Relaxed structures from a DFT study of self-trapped holes (a peroxide at charge +2) in amorphous In-Zn oxide (In:Zn = 1:2)

They can include metastable forms and reference structures, such as a clean host or a free molecule. Learned potentials proposed many of the starting structures, and made any amorphous part.

A periodic cell (In24O84Zn48, charge +2), relaxed in r2SCAN:
156
Lattice="12.6061 0 0 0 12.6061 0 0 0 12.6061" pbc="T T T"
O 4.811 4.533 0.059
Zn 4.312 12.513 0.158
Zn 4.995 8.159 0.266
O 0.052 8.532 0.384
In 8.092 9.99 0.371
O 10.24 10.272 0.483
O 9.568 5.035 0.582
Zn 11.824 6.75 0.598
Zn 1.295 12.136 0.676
O 12.528 4.97 0.836
In 11.788 1.57 0.939
Zn 8.095 3.8 0.951
O 4.232 1.724 1.1
O 6.163 9.455 1.133
Zn 2.558 2.721 1.15
Zn 8.72 0.668 1.512
In 8.636 6.774 1.489
O 1.193 1.312 1.627
Zn 3.266 10.103 1.72
O 7.479 2.163 1.811
O 1.854 7.101 1.802
O 7.182 5.342 1.891
Zn 11.193 10.972 2.043
O 7.95 11.465 1.955
O 4.237 11.738 1.957
O 10.624 0.198 2.139
In 5.095 4.992 2.063
Zn 1.409 5.223 2.104
O 4.838 7.131 2.054
O 10.663 2.784 2.171
Zn 0.649 8.662 2.202
O 0.773 10.875 2.246
O 10.68 6.801 2.302
Zn 6.046 11.191 2.264
O 2.953 4.173 2.423
In 10.998 4.72 2.49
Zn 4.345 0.934 2.884
O 8.249 8.31 2.899
Zn 3.219 7.382 3.149
In 6.22 8.288 3.183
Zn 8.664 10.211 3.396
O 3.049 9.335 3.483
Zn 1.263 1.039 3.558
O 0.175 4.871 3.65
O 10.682 9.936 3.583
O 1.027 11.495 3.598
Zn 10.655 1.483 3.652
In 6.89 2.391 3.821
O 5.286 3.818 3.753
Zn 10.917 7.996 3.767
O 6.061 10.268 3.981
O 0.347 8.217 4.051
O 3.011 1.635 4.182
O 5.655 0.725 4.346
O 8.926 1.65 4.472
O 12.354 1.616 4.616
In 3.296 3.892 4.611
O 2.787 6.122 4.578
Zn 0.833 6.432 4.696
O 10.307 4.455 4.902
Zn 4.375 9.682 5.039
In 1.43 9.783 4.955
O 5.324 7.839 5.055
O 8.714 10.776 5.249
In 12.33 3.699 5.436
Zn 6.272 11.636 5.377
Zn 9.052 0.102 5.562
O 7.221 3.286 5.704
O 10.564 7.876 5.693
Zn 9.198 3.158 5.823
Zn 9.656 6.062 5.826
In 10.63 10.088 5.753
In 3.818 0.725 5.907
Zn 12.583 0.124 6.021
O 1.747 3.553 6.072
O 4.345 11.332 6.142
In 3.796 6.86 6.27
O 2.769 8.861 6.282
O 0.154 5.776 6.4
O 7.861 6.487 6.449
O 0.007 10.521 6.382
O 4.318 4.634 6.462
In 6.374 5.035 6.505
O 10.752 12.598 6.501
O 1.793 0.425 6.74
Zn 6.682 8.078 6.696
O 7.432 12.525 6.705
Zn 11.622 7.134 7.216
O 6.445 9.878 7.181
Zn 8.139 10.712 7.246
In 6.989 1.816 7.381
O 11.953 2.808 7.446
O 4.827 1.645 7.482
O 5.475 6.849 7.627
Zn 1.268 2.163 7.659
O 9.067 2.535 7.688
In 1.486 5.04 7.833
O 10.222 5.834 7.801
O 9.97 10.166 7.82
Zn 10.571 1.285 7.964
Zn 4.809 10.469 7.969
O 2.676 6.725 8.12
Zn 2.053 8.681 8.137
O 6.518 3.844 8.268
Zn 2.263 12.148 8.439
In 4.431 3.557 8.497
Zn 11.017 4.201 8.529
Zn 8.603 6.594 8.475
O 0.068 8.116 8.523
In 12.036 10.156 8.572
O 2.373 3.434 8.771
O 8.034 8.286 9.15
O 1.446 10.484 9.129
O 3.815 9.062 9.25
O 4.075 11.762 9.252
O 1.447 1.014 9.438
In 4.477 7.101 9.425
O 7.165 1.348 9.513
O 0.021 4.999 9.466
Zn 9.144 9.712 9.606
Zn 5.224 0.652 9.71
In 7.949 3.449 9.704
O 10.837 0.545 9.784
O 4.526 5.12 10.005
Zn 0.065 6.903 10.052
O 9.96 3.789 10.18
O 7.98 5.695 10.227
Zn 2.536 2.231 10.428
O 4.455 2.317 10.365
O 10.981 9.983 10.377
Zn 0.032 0.822 10.607
In 3.04 10.395 10.679
Zn 7.514 7.617 10.851
Zn 7.656 0.185 11.016
Zn 10.209 2.083 10.978
O 8.345 10.936 11.033
Zn 6.131 5.266 11.297
Zn 9.7 5.485 11.271
O 1.715 6.282 11.26
O 11.152 6.85 11.32
O 5.636 7.28 11.286
In 0.34 4.373 11.47
Zn 3.264 4.979 11.494
In 10.398 11.722 11.48
O 12.023 2.493 11.67
O 7.211 3.543 11.712
O 5.865 0.349 11.761
O 2.149 3.402 11.934
Zn 10.928 8.784 11.95
O 2.663 11.921 11.999
O 9.235 0.842 12.142
In 5.526 2.457 12.231
O 12.249 12.434 12.27
O 8.63 8.028 12.388
Zn 1.887 7.697 12.534
O 3.243 9.151 12.56

A periodic cell (In24O84Zn48, charge +2), relaxed in HSE06:
156
Lattice="12.6061 0 0 0 12.6061 0 0 0 12.6061" pbc="T T T"
O 4.808 4.533 0.052
Zn 4.307 12.521 0.158
Zn 5.017 8.152 0.257
O 0.08 8.527 0.391
In 8.107 9.976 0.369
O 10.251 10.273 0.464
O 9.557 5.031 0.59
Zn 11.8 6.766 0.593
Zn 1.281 12.129 0.67
O 12.535 4.996 0.827
In 11.803 1.565 0.949
Zn 8.072 3.791 0.944
O 4.237 1.734 1.081
Zn 2.56 2.723 1.144
O 6.168 9.45 1.141
Zn 8.727 0.656 1.526
In 8.617 6.756 1.506
O 1.198 1.307 1.626
Zn 3.328 10.105 1.701
O 1.873 7.106 1.81
O 7.515 2.16 1.853
O 7.171 5.326 1.889
O 7.979 11.432 1.95
O 4.276 11.747 1.952
O 10.635 0.211 2.143
In 5.098 4.978 2.054
Zn 1.407 5.241 2.12
O 4.855 7.115 2.058
Zn 11.17 10.976 2.053
O 10.712 2.794 2.174
Zn 0.698 8.679 2.208
O 10.663 6.79 2.296
O 0.764 10.877 2.263
Zn 6.074 11.181 2.273
O 2.944 4.173 2.424
In 11.016 4.726 2.455
Zn 4.353 0.948 2.877
O 8.229 8.27 2.932
Zn 3.238 7.383 3.152
In 6.211 8.287 3.179
Zn 8.655 10.174 3.416
O 3.048 9.341 3.465
Zn 1.265 1.045 3.56
O 0.156 4.885 3.649
O 10.676 9.919 3.583
O 1.032 11.47 3.582
Zn 10.655 1.506 3.653
O 5.273 3.788 3.724
In 6.898 2.388 3.834
Zn 10.932 7.985 3.757
O 0.354 8.212 4.049
O 6.078 10.258 3.988
O 3.018 1.626 4.189
O 5.665 0.73 4.332
O 8.935 1.641 4.493
O 12.36 1.621 4.621
In 3.304 3.893 4.602
O 2.795 6.121 4.579
Zn 0.841 6.426 4.706
O 10.314 4.443 4.939
In 1.421 9.772 4.947
O 5.308 7.841 5.044
Zn 4.37 9.688 5.027
O 8.742 10.775 5.259
In 12.327 3.708 5.433
Zn 6.263 11.659 5.368
Zn 9.078 0.101 5.596
O 7.211 3.282 5.707
O 10.572 7.86 5.686
In 10.629 10.047 5.75
Zn 9.191 3.147 5.833
Zn 9.654 6.054 5.847
In 3.811 0.723 5.906
Zn 12.575 0.129 6.02
O 1.744 3.572 6.044
O 4.349 11.34 6.131
In 3.796 6.854 6.262
O 2.758 8.862 6.265
O 4.335 4.635 6.443
O 0.159 5.777 6.41
O 12.599 10.505 6.363
O 10.764 0.009 6.549
In 6.378 5.022 6.52
O 7.848 6.472 6.464
O 1.795 0.431 6.743
Zn 6.658 8.068 6.676
O 7.432 12.528 6.702
Zn 11.623 7.129 7.223
O 6.448 9.862 7.201
Zn 8.138 10.704 7.225
In 6.986 1.809 7.383
O 11.955 2.833 7.445
O 4.83 1.655 7.453
Zn 1.261 2.17 7.641
O 5.457 6.846 7.62
O 9.046 2.542 7.706
In 1.479 5.039 7.829
O 10.222 5.85 7.82
O 9.984 10.148 7.812
Zn 10.564 1.308 7.986
Zn 4.811 10.471 7.965
O 2.674 6.713 8.096
Zn 2.052 8.675 8.126
O 6.51 3.837 8.272
In 4.431 3.555 8.475
Zn 11.017 4.215 8.545
Zn 8.591 6.599 8.486
O 0.069 8.117 8.531
Zn 2.247 12.161 8.456
In 12.04 10.148 8.553
O 2.38 3.438 8.732
O 1.436 10.487 9.125
O 8.061 8.292 9.179
O 3.793 9.047 9.252
O 4.067 11.753 9.252
O 1.428 1.027 9.444
In 4.465 7.095 9.408
O 7.159 1.344 9.504
O 0.033 4.992 9.485
Zn 9.164 9.724 9.613
Zn 5.222 0.646 9.711
In 7.943 3.44 9.698
O 10.815 0.576 9.812
O 4.509 5.119 9.981
Zn 0.058 6.894 10.063
O 9.938 3.795 10.188
O 7.96 5.687 10.23
O 4.441 2.319 10.335
Zn 2.525 2.258 10.398
O 11.004 10.037 10.362
Zn 0.006 0.846 10.607
In 3.036 10.386 10.667
Zn 7.497 7.615 10.855
Zn 7.649 0.193 11.027
Zn 10.206 2.104 11.013
O 8.351 10.94 11.048
Zn 6.119 5.261 11.271
Zn 9.681 5.498 11.282
O 1.714 6.285 11.266
O 11.134 6.886 11.322
O 5.612 7.273 11.26
In 0.347 4.376 11.484
Zn 3.262 4.984 11.482
In 10.386 11.746 11.487
O 5.847 0.367 11.743
O 12.019 2.511 11.698
O 7.191 3.523 11.699
O 2.147 3.406 11.923
Zn 11.034 8.849 11.925
O 2.67 11.867 12.022
O 9.222 0.844 12.153
In 5.491 2.467 12.189
O 12.238 12.447 12.271
O 8.55 8.005 12.432
Zn 1.903 7.693 12.544
O 3.266 9.14 12.547

A periodic cell (In24O84Zn48, charge +1, net moment 1 μB), relaxed in HSE06:
156
Lattice="12.6061 0 0 0 12.6061 0 0 0 12.6061" pbc="T T T"
O 4.793 4.538 0.037
Zn 4.897 8.27 0.199
Zn 4.23 12.509 0.247
In 8.073 9.991 0.415
Zn 1.248 11.891 0.425
O 9.551 5.092 0.548
O 0.032 8.224 0.461
O 10.266 10.208 0.496
Zn 11.609 6.558 0.609
Zn 8.096 3.821 0.936
O 12.511 4.891 0.875
In 11.86 1.534 0.956
O 4.248 1.779 1.093
O 6.117 9.501 1.075
Zn 2.536 2.705 1.167
Zn 8.742 0.651 1.519
In 8.611 6.772 1.513
O 1.231 1.246 1.631
O 1.84 7.153 1.735
O 7.549 2.19 1.827
O 7.149 5.366 1.852
O 0.782 10.69 1.853
O 7.895 11.471 1.942
In 5.063 5.035 2.028
O 4.778 7.171 2.029
Zn 11.365 10.957 2.03
O 10.662 0.172 2.121
O 10.681 2.784 2.115
Zn 1.382 5.252 2.105
O 4.127 11.889 2.111
Zn 0.79 8.792 2.191
Zn 5.919 11.169 2.239
O 2.935 4.218 2.403
O 10.603 6.721 2.399
In 11.008 4.669 2.64
O 8.178 8.374 2.797
Zn 2.515 11.121 2.817
Zn 4.423 1.12 2.915
In 6.164 8.345 3.128
Zn 3.214 7.529 3.156
Zn 8.706 10.242 3.359
Zn 1.333 1.1 3.582
Zn 10.698 1.493 3.616
O 2.978 9.407 3.647
O 10.71 9.951 3.582
O 5.292 3.828 3.682
O 0.207 4.911 3.684
In 6.947 2.444 3.807
Zn 11.007 8.024 3.764
O 0.397 8.234 4.039
O 6.03 10.285 3.962
O 3.074 1.764 4.235
O 5.739 0.799 4.308
O 8.972 1.655 4.449
O 1.424 11.78 4.406
O 2.817 6.186 4.543
O 12.383 1.748 4.557
In 3.326 3.944 4.608
Zn 0.865 6.462 4.735
O 10.339 4.455 4.89
O 5.325 7.843 5.018
Zn 4.385 9.698 5.08
In 1.4 9.764 5.141
O 8.735 10.783 5.216
Zn 6.265 11.732 5.291
Zn 9.118 0.107 5.543
In 12.382 3.712 5.463
O 7.261 3.325 5.678
O 10.573 7.874 5.691
Zn 0.155 0.046 5.794
Zn 9.235 3.131 5.808
Zn 9.673 6.074 5.813
In 10.621 10.099 5.775
In 3.729 0.721 5.937
O 1.78 3.629 6.098
O 4.405 11.385 6.12
In 3.807 6.868 6.278
O 10.903 12.546 6.349
O 4.353 4.66 6.423
O 0.169 5.793 6.425
O 7.87 6.477 6.423
O 2.807 8.835 6.362
In 6.395 5.034 6.502
Zn 6.675 8.065 6.636
O 12.543 10.268 6.553
O 7.462 12.55 6.642
O 1.813 0.501 6.858
Zn 11.616 7.133 7.227
O 6.465 9.842 7.183
Zn 8.11 10.735 7.18
In 6.989 1.807 7.349
O 4.841 1.691 7.413
O 11.948 2.802 7.434
O 9.085 2.432 7.626
O 5.497 6.829 7.605
Zn 1.244 2.183 7.714
O 10.214 5.81 7.787
O 9.926 10.239 7.837
Zn 10.625 1.194 7.868
In 1.477 5.043 7.869
Zn 4.815 10.461 7.915
O 2.702 6.684 8.137
O 6.525 3.819 8.242
Zn 2.059 8.634 8.185
In 4.431 3.558 8.46
Zn 10.981 4.159 8.521
Zn 8.587 6.573 8.454
Zn 2.22 12.148 8.51
O 0.063 8.043 8.594
In 12.019 10.069 8.629
O 2.389 3.446 8.79
O 3.888 9.061 9.113
O 8.08 8.255 9.173
O 1.436 10.447 9.152
O 4.086 11.766 9.204
In 4.534 7.127 9.414
O 1.421 1.03 9.485
O 7.15 1.318 9.505
O 12.586 4.916 9.48
Zn 9.085 9.768 9.569
O 10.792 0.506 9.741
Zn 5.215 0.63 9.735
In 7.889 3.4 9.714
O 4.53 5.133 9.967
Zn 0.015 6.807 10.078
O 9.889 3.72 10.15
O 7.944 5.658 10.194
O 4.476 2.329 10.333
Zn 2.565 2.196 10.433
O 10.94 9.93 10.401
Zn 12.559 0.841 10.564
In 3.103 10.353 10.595
Zn 7.525 7.599 10.851
Zn 10.179 2.022 10.964
Zn 7.606 0.163 11.058
O 8.32 10.911 11.067
Zn 9.632 5.412 11.229
Zn 6.107 5.275 11.291
O 1.626 6.126 11.264
O 11.071 6.818 11.308
O 5.671 7.276 11.276
Zn 3.255 4.919 11.431
In 0.343 4.305 11.499
In 10.373 11.675 11.494
O 11.969 2.478 11.686
O 7.187 3.527 11.713
O 5.81 0.343 11.796
O 2.148 3.348 11.938
Zn 10.659 8.663 11.912
O 2.717 11.929 11.867
O 9.206 0.787 12.129
O 3.226 8.888 12.055
In 5.498 2.457 12.207
O 12.196 12.441 12.207
Zn 1.877 7.628 12.415
O 8.646 8.04 12.398
